Relaxed structures from a DFT study of interstitial H at the Si core of the basal 90° Shockley partial in SiC (P63mc)

They can include metastable forms and reference structures, such as a clean host or a free molecule. Learned potentials proposed many of the starting structures, and made any amorphous part.

The defect in the dipole's cell (C448HSi448, net moment 1 μB), relaxed in r2SCAN:
897
Lattice="19.5527 -20.1928 -1.5565 17.7566 20.1928 1.5522 0 0 12.3107" pbc="T T T"
Si 8.974 -2.387 -0.186
C 8.89 -5.506 -0.064
C 17.588 -17.965 -0.013
Si 19.376 -17.342 -0.008
C 19.459 -15.448 -0.01
Si 15.943 -14.795 -0.012
Si 21.246 -14.823 -0.012
C 15.972 -12.905 -0.012
C 21.285 -12.92 -0.013
Si 14.207 -12.275 -0.013
Si 19.513 -12.288 -0.012
Si 24.854 -12.308 -0.02
C 14.205 -10.402 -0.013
C 19.521 -10.395 -0.012
C 24.866 -10.396 -0.015
Si 12.429 -9.792 -0.016
Si 17.743 -9.766 -0.012
Si 23.084 -9.754 -0.013
Si 28.433 -9.758 -0.017
C 12.411 -7.918 -0.02
C 17.72 -7.873 -0.011
C 23.077 -7.842 -0.01
C 28.443 -7.828 -0.011
Si 8.883 -7.355 -0.037
Si 14.17 -7.284 -0.013
Si 19.489 -7.241 -0.01
Si 24.859 -7.195 -0.009
Si 30.237 -7.204 -0.018
C 14.129 -5.407 -0.009
C 19.434 -5.351 -0.007
C 24.83 -5.282 -0.004
C 30.265 -5.287 -0.021
Si 10.644 -4.889 -0.02
Si 5.41 -4.814 -0.022
Si 15.872 -4.749 -0.007
Si 21.199 -4.706 -0.008
Si 32.091 -4.695 -0.011
Si 26.621 -4.612 0.025
C 10.652 -3.057 -0.01
C 5.493 -2.927 -0.02
C 15.771 -2.858 0.001
C 21.081 -2.811 -0.01
C 32.183 -2.796 -0.015
Si 13.986 -2.255 0.003
Si 3.793 -2.239 0.01
Si 19.26 -2.199 -0.005
Si 24.647 -2.112 0.015
Si 30.405 -2.11 -0.022
C 13.781 -0.367 0.027
C 19.046 -0.313 -0.003
C 36.021 -0.304 -0.005
C 26.567 -2.675 0.075
C 4.058 -0.346 0.071
Si 5.934 0.243 0.122
Si 11.988 0.228 0.07
Si 9.405 0.204 1.201
C 8.073 -3.029 1.362
H 26.312 0.14 1.354
C 8.967 2.095 1.412
C 20.237 -17.98 1.534
C 22.122 -15.465 1.529
C 16.81 -15.432 1.527
Si 18.587 -14.808 1.527
Si 23.922 -14.85 1.521
C 13.326 -12.885 1.526
C 18.625 -12.912 1.526
C 23.955 -12.937 1.521
Si 16.858 -12.282 1.526
Si 22.18 -12.294 1.525
C 11.549 -10.413 1.524
C 16.86 -10.398 1.526
C 22.192 -10.393 1.526
C 27.54 -10.406 1.521
Si 9.772 -9.81 1.52
Si 15.084 -9.777 1.526
Si 20.409 -9.762 1.528
Si 25.761 -9.752 1.524
C 9.764 -7.945 1.509
C 15.062 -7.894 1.525
C 20.391 -7.861 1.529
C 25.763 -7.828 1.529
Si 11.529 -7.327 1.524
Si 16.823 -7.257 1.528
Si 22.167 -7.224 1.529
Si 27.55 -7.183 1.532
C 6.258 -5.458 1.514
C 11.508 -5.466 1.528
C 16.771 -5.372 1.532
C 22.117 -5.329 1.531
C 27.559 -5.261 1.542
Si 8.03 -4.879 1.456
Si 13.241 -4.788 1.529
Si 18.524 -4.727 1.532
Si 23.891 -4.674 1.532
Si 29.39 -4.653 1.532
C 2.893 -2.872 1.541
C 13.166 -2.898 1.541
C 18.408 -2.833 1.535
C 23.77 -2.778 1.534
C 29.465 -2.758 1.533
Si 6.374 -2.359 1.525
Si 11.395 -2.312 1.525
Si 16.606 -2.217 1.542
Si 21.93 -2.175 1.534
Si 33.132 -2.175 1.53
C 21.675 -0.292 1.532
C 33.392 -0.283 1.514
Si 19.878 0.328 1.539
Si 35.181 0.335 1.531
Si 29.996 0.388 1.522
Si 24.924 0.512 1.497
C 14.378 2.178 1.549
C 19.717 2.22 1.542
C 30.095 2.29 1.548
C 24.908 2.357 1.548
Si 5.184 2.797 1.544
Si 10.751 2.758 1.514
Si 16.149 2.822 1.545
Si 21.46 2.865 1.54
Si 31.87 2.894 1.54
C 5.25 4.698 1.535
C 10.687 4.661 1.53
C 16.065 4.712 1.541
C 21.392 4.748 1.543
C 31.926 4.781 1.541
Si 7.057 5.309 1.508
Si 12.468 5.317 1.538
Si 17.835 5.355 1.541
Si 23.143 5.401 1.546
Si 28.422 5.453 1.545
C 7.078 7.232 1.526
C 12.443 7.227 1.54
C 17.797 7.25 1.541
C 23.117 7.279 1.543
C 28.422 7.318 1.541
Si 10.654 7.856 1.537
Si 16.012 7.87 1.542
Si 21.34 7.886 1.542
Si 26.649 7.913 1.544
C 10.658 9.774 1.541
C 16.007 9.764 1.543
C 21.329 9.763 1.54
C 26.643 9.773 1.535
Si 14.23 10.402 1.543
Si 19.558 10.395 1.542
Si 24.867 10.381 1.537
C 24.866 12.248 1.533
C 14.253 12.308 1.546
C 19.573 12.285 1.543
Si 16.042 12.929 1.546
Si 21.348 12.897 1.541
C 16.1 14.822 1.548
C 21.391 14.779 1.542
Si 17.895 15.449 1.549
Si 27.674 -2.076 1.58
C 11.154 -0.422 1.591
C 1.351 -0.317 1.552
C 16.385 -0.332 1.558
Si 3.156 0.302 1.568
Si 14.565 0.284 1.583
C 3.357 2.194 1.551
Si 26.662 2.953 1.584
C 26.662 4.821 1.561
C 18.011 17.345 1.555
Si 16.264 17.993 1.552
C 28.213 -0.222 1.669
C 6.747 -0.523 1.758
C 8.278 -0.528 2.471
Si 8.809 -2.359 2.905
Si 8.882 -7.342 3.043
C 8.879 -5.482 3.018
Si 10.618 -4.833 3.048
C 30.846 -0.25 3.032
Si 7.942 2.72 2.971
C 7.955 4.643 3.025
C 17.58 -17.965 3.067
Si 19.371 -17.341 3.07
C 19.455 -15.448 3.067
Si 15.951 -14.784 3.066
Si 21.243 -14.822 3.066
C 15.977 -12.899 3.066
C 21.283 -12.92 3.064
Si 14.208 -12.279 3.066
Si 19.512 -12.288 3.066
Si 24.856 -12.31 3.057
C 14.207 -10.406 3.065
C 19.52 -10.396 3.066
C 24.868 -10.397 3.063
Si 12.432 -9.797 3.062
Si 17.741 -9.768 3.066
Si 23.085 -9.755 3.065
Si 28.433 -9.757 3.063
C 12.418 -7.929 3.057
C 17.719 -7.875 3.067
C 23.077 -7.843 3.068
C 28.443 -7.827 3.072
Si 14.172 -7.285 3.062
Si 19.488 -7.242 3.068
Si 24.859 -7.196 3.067
Si 30.237 -7.204 3.075
C 14.132 -5.408 3.064
C 19.433 -5.352 3.071
C 24.831 -5.283 3.069
C 30.266 -5.287 3.084
Si 5.411 -4.819 3.064
Si 15.872 -4.747 3.07
Si 21.197 -4.708 3.071
Si 32.093 -4.697 3.074
Si 26.622 -4.61 3.067
C 5.498 -2.942 3.072
C 10.575 -2.938 3.055
C 15.768 -2.854 3.078
C 21.075 -2.815 3.073
C 32.191 -2.803 3.079
C 26.568 -2.669 3.06
Si 3.788 -2.249 3.08
Si 13.977 -2.249 3.085
Si 19.257 -2.199 3.076
Si 24.658 -2.121 3.053
Si 30.422 -2.111 3.072
C 3.976 -0.35 3.11
C 13.695 -0.366 3.14
C 19.035 -0.315 3.075
C 24.299 -0.251 3.057
C 36.015 -0.303 3.082
Si 5.768 0.24 3.146
Si 0.513 0.321 3.096
Si 17.238 0.311 3.086
Si 22.492 0.354 3.079
Si 32.586 0.359 3.059
C 6.07 2.131 3.067
C 11.66 2.12 3.086
C 17.064 2.204 3.082
C 22.342 2.245 3.084
C 32.718 2.255 3.076
C 27.531 2.369 3.13
Si 2.491 2.831 3.093
Si 13.45 2.783 3.089
Si 18.818 2.843 3.079
Si 24.063 2.924 3.101
Si 34.492 2.87 3.077
Si 29.282 2.994 3.084
C 13.375 4.682 3.08
C 18.737 4.73 3.08
C 24.027 4.794 3.094
C 29.301 4.846 3.077
Si 9.758 5.28 3.064
Si 15.155 5.336 3.081
Si 20.496 5.373 3.08
Si 25.783 5.434 3.095
Si 31.071 5.434 3.079
C 9.758 7.21 3.074
C 15.121 7.239 3.081
C 20.461 7.261 3.08
C 25.769 7.302 3.084
Si 7.978 7.865 3.068
Si 13.332 7.861 3.081
Si 18.682 7.878 3.08
Si 23.993 7.899 3.081
Si 29.309 7.915 3.079
C 13.332 9.768 3.082
C 18.672 9.764 3.081
C 23.983 9.766 3.077
Si 11.554 10.42 3.08
Si 16.899 10.399 3.082
Si 22.211 10.388 3.079
C 11.57 12.344 3.084
C 16.92 12.296 3.084
C 22.218 12.268 3.079
Si 13.369 12.95 3.084
Si 18.701 12.917 3.083
Si 23.991 12.866 3.072
C 13.417 14.848 3.087
C 18.756 14.806 3.086
Si 20.541 15.426 3.084
Si 15.228 15.465 3.088
C 15.34 17.362 3.09
Si 18.916 17.979 3.095
Si 11.818 0.219 3.187
Si 27.883 0.559 3.397
Si 8.34 0.213 4.293
C 8.059 -3.008 4.495
Si 29.97 0.534 4.471
C 8.796 2.082 4.502
C 20.234 -17.979 4.608
Si 22.04 -17.359 4.611
C 22.121 -15.464 4.603
C 16.806 -15.435 4.605
Si 18.585 -14.81 4.607
Si 23.921 -14.848 4.596
C 13.322 -12.892 4.605
C 18.624 -12.913 4.605
C 23.954 -12.937 4.596
Si 16.857 -12.283 4.606
Si 22.179 -12.294 4.602
C 11.549 -10.413 4.6
C 16.86 -10.399 4.606
C 22.191 -10.393 4.604
C 27.539 -10.407 4.598
Si 9.773 -9.811 4.595
Si 15.084 -9.776 4.603
Si 20.409 -9.761 4.605
Si 25.761 -9.751 4.602
C 9.765 -7.948 4.581
C 15.061 -7.892 4.603
C 20.392 -7.86 4.607
C 25.761 -7.827 4.607
Si 11.528 -7.325 4.587
Si 16.823 -7.257 4.606
Si 22.169 -7.223 4.607
Si 27.544 -7.174 4.609
C 6.258 -5.464 4.596
C 11.507 -5.46 4.581
C 16.77 -5.372 4.609
C 22.122 -5.326 4.609
C 27.534 -5.237 4.619
Si 8.021 -4.87 4.555
Si 13.247 -4.799 4.603
Si 18.523 -4.727 4.61
Si 23.9 -4.671 4.609
Si 29.341 -4.6 4.607
C 2.895 -2.866 4.621
C 13.18 -2.919 4.613
C 18.407 -2.834 4.615
C 23.799 -2.772 4.607
C 29.338 -2.625 4.604
Si 11.414 -2.365 4.625
Si 6.378 -2.3 4.608
Si 16.607 -2.217 4.618
Si 21.937 -2.175 4.61
Si 33.135 -2.174 4.611
C 1.366 -0.318 4.644
C 16.398 -0.331 4.625
C 21.653 -0.297 4.602
C 33.374 -0.283 4.616
Si 14.59 0.286 4.641
Si 19.867 0.327 4.613
Si 35.169 0.336 4.622
Si 25.09 0.385 4.606
C 3.371 2.189 4.635
C 14.393 2.18 4.623
C 19.71 2.22 4.619
C 24.953 2.283 4.627
C 30.14 2.386 4.616
Si 10.682 2.685 4.598
Si 5.204 2.783 4.628
Si 16.156 2.825 4.621
Si 21.452 2.867 4.619
Si 31.893 2.933 4.616
C 10.654 4.62 4.609
C 5.258 4.688 4.615
C 16.069 4.714 4.619
C 21.388 4.751 4.62
C 26.661 4.827 4.638
C 31.941 4.806 4.617
Si 7.064 5.296 4.587
Si 12.451 5.297 4.615
Si 17.837 5.357 4.619
Si 23.137 5.413 4.622
Si 28.426 5.442 4.626
C 7.081 7.224 4.603
C 12.435 7.217 4.617
C 17.798 7.251 4.619
C 23.113 7.287 4.619
C 28.425 7.311 4.62
Si 10.652 7.856 4.614
Si 16.013 7.87 4.619
Si 21.338 7.889 4.619
Si 26.651 7.91 4.62
C 10.658 9.775 4.618
C 16.007 9.765 4.62
C 21.327 9.765 4.618
C 26.643 9.77 4.612
Si 14.23 10.404 4.62
Si 19.557 10.395 4.62
Si 24.868 10.382 4.614
C 14.253 12.311 4.623
C 19.572 12.285 4.621
C 24.867 12.252 4.61
Si 16.042 12.93 4.623
Si 21.347 12.896 4.619
C 16.099 14.823 4.626
C 21.39 14.777 4.621
Si 17.896 15.45 4.626
C 18.011 17.348 4.633
Si 16.261 17.994 4.632
Si 27.375 -2.057 4.659
C 6.596 -0.403 4.687
Si 3.184 0.297 4.668
Si 26.669 2.966 4.659
C 11.023 -0.535 4.835
C 26.875 -0.227 4.757
C 9.482 -0.555 5.512
Si 8.974 -2.388 5.97
C 17.58 -17.966 6.143
Si 19.372 -17.343 6.147
C 19.457 -15.449 6.145
Si 15.94 -14.797 6.144
Si 21.245 -14.824 6.144
C 15.971 -12.906 6.143
C 21.285 -12.921 6.142
Si 14.206 -12.277 6.142
Si 19.513 -12.288 6.143
Si 24.854 -12.308 6.135
C 14.204 -10.403 6.141
C 19.521 -10.396 6.143
C 24.866 -10.396 6.14
Si 12.429 -9.792 6.139
Si 17.742 -9.767 6.144
Si 23.084 -9.755 6.143
Si 28.433 -9.758 6.138
C 12.411 -7.918 6.134
C 17.719 -7.874 6.144
C 23.076 -7.844 6.146
C 28.442 -7.828 6.143
Si 8.883 -7.355 6.118
Si 14.17 -7.284 6.142
Si 19.488 -7.242 6.146
Si 24.858 -7.197 6.147
Si 30.236 -7.203 6.137
C 8.89 -5.506 6.091
C 14.129 -5.407 6.146
C 19.433 -5.352 6.148
C 30.262 -5.286 6.133
Si 10.644 -4.889 6.135
Si 5.41 -4.814 6.133
Si 15.872 -4.749 6.149
Si 21.198 -4.708 6.149
Si 32.084 -4.688 6.144
C 10.653 -3.057 6.146
C 5.493 -2.927 6.136
C 21.078 -2.814 6.15
C 32.166 -2.783 6.14
Si 30.378 -2.105 6.128
C 24.22 -0.262 6.114
C 30.648 -0.216 6.085
Si 22.474 0.35 6.137
Si 32.5 0.37 6.128
C 11.687 2.121 6.141
Si 7.953 2.724 6.09
C 7.958 4.646 6.125
Si 9.759 5.284 6.144
Si 7.978 7.865 6.146
C 24.828 -5.286 6.153
Si 26.618 -4.616 6.18
C 15.771 -2.858 6.157
C 26.559 -2.681 6.233
Si 13.986 -2.255 6.158
Si 3.794 -2.239 6.166
Si 19.258 -2.199 6.154
Si 24.635 -2.116 6.169
C 13.781 -0.367 6.183
C 4.06 -0.346 6.227
C 19.038 -0.314 6.161
C 36.015 -0.304 6.156
Si 11.988 0.228 6.226
Si 0.503 0.322 6.17
Si 17.229 0.31 6.17
C 6.101 2.14 6.183
C 17.061 2.204 6.164
C 22.339 2.245 6.151
C 32.7 2.256 6.155
C 27.512 2.354 6.211
Si 13.462 2.795 6.153
Si 18.818 2.842 6.16
Si 24.06 2.933 6.15
Si 29.268 2.943 6.17
Si 34.483 2.866 6.158
C 13.38 4.689 6.155
C 18.737 4.729 6.159
C 24.025 4.801 6.153
C 29.293 4.817 6.164
Si 15.158 5.339 6.156
Si 20.497 5.373 6.159
Si 25.781 5.441 6.17
Si 31.064 5.422 6.158
C 9.759 7.212 6.151
C 15.123 7.24 6.157
C 20.461 7.261 6.159
C 25.768 7.307 6.16
Si 13.333 7.86 6.155
Si 18.682 7.878 6.159
Si 23.993 7.901 6.158
Si 29.31 7.917 6.156
C 13.334 9.766 6.157
C 18.672 9.764 6.159
C 23.983 9.768 6.154
Si 11.556 10.416 6.158
Si 16.898 10.399 6.16
Si 22.211 10.388 6.156
C 11.576 12.333 6.162
C 16.92 12.297 6.162
C 22.218 12.268 6.156
Si 13.371 12.949 6.164
Si 18.701 12.918 6.161
Si 23.992 12.864 6.151
C 13.421 14.848 6.168
C 18.756 14.808 6.164
Si 20.542 15.429 6.163
Si 15.229 15.466 6.166
C 15.341 17.363 6.17
Si 18.918 17.979 6.176
Si 5.935 0.243 6.277
Si 27.161 0.539 6.49
Si 9.405 0.204 7.356
C 8.073 -3.029 7.517
Si 8.03 -4.879 7.611
Si 25.074 0.534 7.562
C 8.967 2.095 7.568
C 20.236 -17.98 7.688
C 22.122 -15.465 7.684
C 16.808 -15.434 7.682
Si 23.921 -14.85 7.676
Si 18.586 -14.809 7.682
C 13.326 -12.885 7.682
C 18.624 -12.913 7.682
C 23.955 -12.938 7.676
Si 16.857 -12.283 7.681
Si 22.179 -12.295 7.68
C 11.549 -10.412 7.679
C 16.86 -10.399 7.681
C 22.191 -10.394 7.682
C 27.54 -10.406 7.676
Si 9.772 -9.81 7.676
Si 15.084 -9.778 7.68
Si 20.408 -9.762 7.683
Si 25.761 -9.753 7.68
C 9.764 -7.945 7.664
C 15.062 -7.894 7.68
C 20.391 -7.862 7.684
C 25.762 -7.83 7.684
Si 11.529 -7.327 7.679
Si 16.823 -7.258 7.683
Si 22.167 -7.226 7.685
Si 27.55 -7.186 7.687
C 6.258 -5.458 7.67
C 11.508 -5.466 7.683
C 16.77 -5.372 7.687
C 22.117 -5.331 7.688
C 27.557 -5.266 7.696
Si 13.24 -4.788 7.684
Si 18.524 -4.727 7.688
Si 23.89 -4.675 7.69
Si 29.386 -4.653 7.687
C 2.893 -2.872 7.696
C 13.166 -2.898 7.697
C 18.407 -2.834 7.693
C 23.771 -2.781 7.694
C 29.455 -2.757 7.689
Si 6.374 -2.359 7.681
Si 11.395 -2.312 7.681
Si 16.605 -2.217 7.698
Si 21.933 -2.175 7.691
Si 33.117 -2.172 7.685
Si 27.66 -2.095 7.744
C 11.154 -0.422 7.747
C 1.352 -0.318 7.706
C 16.383 -0.332 7.717
C 21.681 -0.293 7.692
C 33.352 -0.279 7.667
Si 3.157 0.302 7.723
Si 14.564 0.284 7.74
Si 19.883 0.328 7.699
Si 35.16 0.336 7.685
Si 29.931 0.394 7.688
C 3.357 2.194 7.706
C 14.378 2.178 7.705
C 19.719 2.22 7.698
C 30.083 2.286 7.709
C 24.907 2.386 7.7
Si 5.184 2.797 7.699
Si 10.751 2.758 7.67
Si 16.149 2.822 7.702
Si 21.463 2.865 7.695
Si 31.859 2.892 7.699
Si 26.658 2.996 7.739
C 5.25 4.698 7.69
C 10.687 4.661 7.685
C 16.065 4.713 7.697
C 21.393 4.749 7.698
C 26.662 4.849 7.717
C 31.922 4.778 7.697
Si 7.057 5.309 7.663
Si 12.468 5.317 7.694
Si 17.835 5.356 7.697
Si 23.144 5.404 7.701
Si 28.426 5.455 7.699
C 7.078 7.232 7.681
C 12.443 7.227 7.695
C 17.797 7.251 7.697
C 23.117 7.282 7.698
C 28.426 7.32 7.695
Si 10.654 7.856 7.692
Si 16.012 7.87 7.697
Si 21.34 7.887 7.697
Si 26.65 7.914 7.697
C 10.658 9.774 7.696
C 16.007 9.765 7.698
C 21.328 9.764 7.696
C 26.643 9.775 7.69
Si 14.229 10.403 7.698
Si 19.558 10.395 7.697
Si 24.867 10.381 7.692
C 24.866 12.248 7.688
C 14.253 12.309 7.702
C 19.573 12.286 7.699
Si 16.042 12.93 7.701
Si 21.348 12.897 7.696
C 16.099 14.824 7.705
C 21.391 14.779 7.697
Si 17.895 15.449 7.704
C 18.009 17.346 7.711
Si 16.26 17.994 7.709
C 28.154 -0.243 7.842
C 6.747 -0.523 7.913
C 8.278 -0.528 8.626
Si 8.809 -2.359 9.06
Si 7.942 2.72 9.126
C 17.582 -17.965 9.22
Si 19.371 -17.341 9.224
C 19.455 -15.448 9.222
Si 15.951 -14.784 9.222
Si 21.243 -14.822 9.221
C 15.978 -12.898 9.221
C 21.284 -12.92 9.219
Si 14.209 -12.277 9.221
Si 19.512 -12.288 9.221
Si 24.856 -12.31 9.213
C 14.207 -10.405 9.22
C 19.52 -10.396 9.222
C 24.867 -10.397 9.218
Si 12.431 -9.797 9.218
Si 17.741 -9.768 9.221
Si 23.085 -9.756 9.221
Si 28.433 -9.758 9.218
C 12.417 -7.928 9.213
C 17.719 -7.875 9.222
C 23.076 -7.844 9.223
C 28.443 -7.828 9.227
Si 8.882 -7.342 9.199
Si 14.172 -7.285 9.217
Si 19.488 -7.242 9.224
Si 24.858 -7.198 9.223
Si 30.236 -7.204 9.23
C 8.879 -5.482 9.174
C 14.131 -5.408 9.219
C 19.433 -5.353 9.227
C 24.831 -5.288 9.224
C 30.264 -5.287 9.239
Si 5.411 -4.819 9.219
Si 10.618 -4.833 9.203
Si 15.872 -4.748 9.226
Si 21.197 -4.709 9.226
Si 32.09 -4.695 9.23
Si 26.621 -4.622 9.224
C 5.499 -2.942 9.227
C 10.575 -2.938 9.211
C 15.767 -2.855 9.234
C 21.076 -2.816 9.229
C 32.184 -2.8 9.236
C 26.569 -2.691 9.217
Si 3.788 -2.249 9.235
Si 13.976 -2.249 9.241
Si 19.259 -2.2 9.232
Si 24.678 -2.115 9.201
Si 30.412 -2.104 9.232
C 19.039 -0.316 9.232
C 36.011 -0.303 9.229
C 24.399 -0.232 9.167
C 30.789 -0.24 9.209
Si 0.51 0.32 9.248
Si 17.24 0.311 9.243
Si 22.548 0.36 9.206
Si 32.547 0.36 9.224
C 6.07 2.131 9.222
C 11.66 2.12 9.241
C 17.066 2.204 9.238
C 22.35 2.247 9.236
C 32.71 2.254 9.233
Si 2.49 2.831 9.247
Si 13.45 2.783 9.245
Si 18.82 2.843 9.234
Si 24.067 2.931 9.25
Si 34.486 2.868 9.233
Si 29.279 2.991 9.246
C 7.955 4.643 9.181
C 13.375 4.682 9.235
C 18.738 4.73 9.235
C 29.3 4.847 9.234
Si 9.758 5.28 9.219
Si 15.155 5.336 9.237
Si 20.498 5.374 9.236
Si 31.071 5.433 9.236
C 9.758 7.21 9.229
C 15.121 7.239 9.236
C 20.462 7.262 9.236
C 25.768 7.313 9.24
Si 7.979 7.865 9.224
Si 13.332 7.861 9.236
Si 18.682 7.878 9.236
Si 23.992 7.903 9.237
Si 29.311 7.918 9.234
C 13.332 9.768 9.237
C 18.672 9.764 9.236
C 23.982 9.769 9.232
Si 11.553 10.421 9.236
Si 16.899 10.399 9.237
Si 22.211 10.389 9.234
C 11.569 12.345 9.239
C 16.92 12.297 9.239
C 22.217 12.269 9.234
Si 18.701 12.917 9.238
Si 23.991 12.867 9.227
Si 13.368 12.952 9.239
C 18.756 14.807 9.241
C 13.414 14.852 9.241
Si 20.541 15.426 9.239
Si 15.224 15.468 9.243
C 15.33 17.367 9.245
Si 18.916 17.979 9.25
C 3.976 -0.35 9.265
C 13.694 -0.367 9.296
Si 5.768 0.24 9.301
Si 11.817 0.219 9.342
C 27.521 2.383 9.28
C 24.028 4.801 9.25
Si 25.78 5.448 9.251
Si 27.85 0.563 9.519
Si 8.34 0.213 10.448
C 9.765 -7.947 10.737
Si 11.528 -7.325 10.743
C 11.507 -5.46 10.736
Si 8.021 -4.87 10.71
C 8.059 -3.008 10.65
C 21.689 -0.294 10.739
Si 29.919 0.541 10.72
C 8.796 2.082 10.657
Si 7.064 5.296 10.742
C 20.236 -17.978 10.762
Si 22.041 -17.359 10.765
C 22.122 -15.463 10.758
C 16.809 -15.434 10.761
Si 18.587 -14.809 10.762
Si 23.921 -14.848 10.751
C 13.325 -12.886 10.761
C 18.625 -12.913 10.761
C 23.955 -12.937 10.752
Si 16.858 -12.282 10.761
Si 22.179 -12.294 10.757
C 11.549 -10.413 10.757
C 16.86 -10.398 10.761
C 22.192 -10.393 10.759
C 27.539 -10.407 10.754
Si 9.773 -9.811 10.751
Si 15.084 -9.776 10.759
Si 20.409 -9.761 10.76
Si 25.761 -9.752 10.758
C 15.061 -7.892 10.758
C 20.393 -7.859 10.762
C 25.762 -7.827 10.762
Si 16.823 -7.257 10.761
Si 22.17 -7.222 10.762
Si 27.545 -7.176 10.766
C 6.258 -5.464 10.751
C 16.77 -5.372 10.764
C 22.125 -5.323 10.764
C 27.536 -5.24 10.776
Si 13.247 -4.8 10.758
Si 18.523 -4.727 10.766
Si 23.903 -4.666 10.763
Si 29.343 -4.602 10.766
C 2.895 -2.866 10.776
C 13.18 -2.919 10.768
C 18.407 -2.835 10.769
C 23.809 -2.761 10.758
C 29.343 -2.625 10.767
Si 11.414 -2.365 10.781
Si 6.378 -2.3 10.763
Si 16.607 -2.218 10.773
Si 21.947 -2.174 10.76
Si 33.138 -2.175 10.764
Si 27.382 -2.073 10.804
C 6.595 -0.403 10.843
C 1.366 -0.318 10.796
C 16.399 -0.332 10.78
C 33.382 -0.285 10.758
Si 3.184 0.298 10.822
Si 14.59 0.286 10.796
Si 19.885 0.327 10.76
Si 35.172 0.336 10.769
Si 25.117 0.4 10.768
C 3.371 2.189 10.789
C 14.394 2.18 10.778
C 19.716 2.22 10.772
C 24.956 2.292 10.781
C 30.139 2.395 10.779
Si 10.681 2.685 10.753
Si 5.204 2.783 10.782
Si 16.157 2.825 10.776
Si 21.457 2.866 10.771
Si 31.892 2.931 10.774
Si 26.662 2.987 10.804
C 10.654 4.62 10.765
C 5.258 4.688 10.77
C 16.069 4.714 10.774
C 21.391 4.75 10.774
C 26.661 4.842 10.791
C 31.942 4.806 10.774
Si 12.451 5.297 10.771
Si 17.837 5.357 10.774
Si 23.139 5.414 10.779
Si 28.427 5.45 10.78
C 7.081 7.224 10.759
C 12.435 7.217 10.772
C 17.798 7.251 10.774
C 23.114 7.288 10.776
C 28.426 7.317 10.774
Si 10.652 7.856 10.769
Si 16.013 7.871 10.774
Si 21.338 7.889 10.775
Si 26.65 7.912 10.777
C 10.658 9.775 10.773
C 16.007 9.765 10.775
C 21.327 9.765 10.773
C 26.643 9.772 10.768
Si 14.23 10.405 10.775
Si 19.557 10.396 10.775
Si 24.868 10.383 10.77
C 14.253 12.311 10.777
C 19.572 12.285 10.776
C 24.867 12.253 10.765
Si 16.042 12.93 10.777
Si 21.347 12.897 10.774
C 16.099 14.824 10.779
C 21.39 14.777 10.776
Si 17.895 15.45 10.781
C 18.009 17.348 10.787
Si 16.259 17.994 10.785
C 26.866 -0.241 10.878
C 11.023 -0.535 10.991
C 9.482 -0.555 11.668
Si 7.953 2.723 12.245
C 24.241 -0.25 12.275
C 30.748 -0.238 12.259
Si 0.506 0.322 12.323
Si 17.233 0.311 12.321
Si 22.478 0.353 12.285
Si 32.544 0.361 12.286
Si 27.735 0.562 12.327
C 6.101 2.141 12.338
C 11.687 2.121 12.296
C 17.063 2.203 12.317
C 22.341 2.247 12.308
C 32.712 2.253 12.309
C 27.514 2.388 12.347
Si 13.462 2.795 12.308
Si 18.819 2.841 12.314
Si 24.064 2.929 12.304
Si 34.49 2.867 12.313
Si 29.282 2.973 12.323
C 7.958 4.646 12.28
C 13.38 4.689 12.31
C 18.737 4.728 12.313
C 24.026 4.797 12.312
C 29.299 4.837 12.322
Si 9.759 5.284 12.299
Si 15.158 5.339 12.311
Si 20.497 5.372 12.314
Si 25.782 5.436 12.329
Si 31.069 5.43 12.314
C 9.759 7.212 12.306
C 15.123 7.24 12.312
C 20.461 7.261 12.314
C 25.768 7.305 12.318
Si 7.978 7.865 12.301
Si 13.333 7.86 12.31
Si 18.682 7.878 12.314
Si 23.993 7.9 12.315
Si 29.31 7.917 12.313
C 13.334 9.765 12.312
C 18.672 9.764 12.314
C 23.983 9.767 12.31
Si 11.556 10.416 12.313
Si 16.898 10.399 12.314
Si 22.211 10.388 12.312
C 11.576 12.333 12.317
C 16.92 12.297 12.316
C 22.218 12.268 12.312
Si 13.371 12.948 12.318
Si 18.701 12.918 12.316
Si 23.991 12.864 12.306
C 13.422 14.845 12.32
C 18.756 14.808 12.318
Si 20.542 15.429 12.318
Si 15.23 15.465 12.321
C 15.343 17.362 12.324
Si 18.918 17.979 12.33
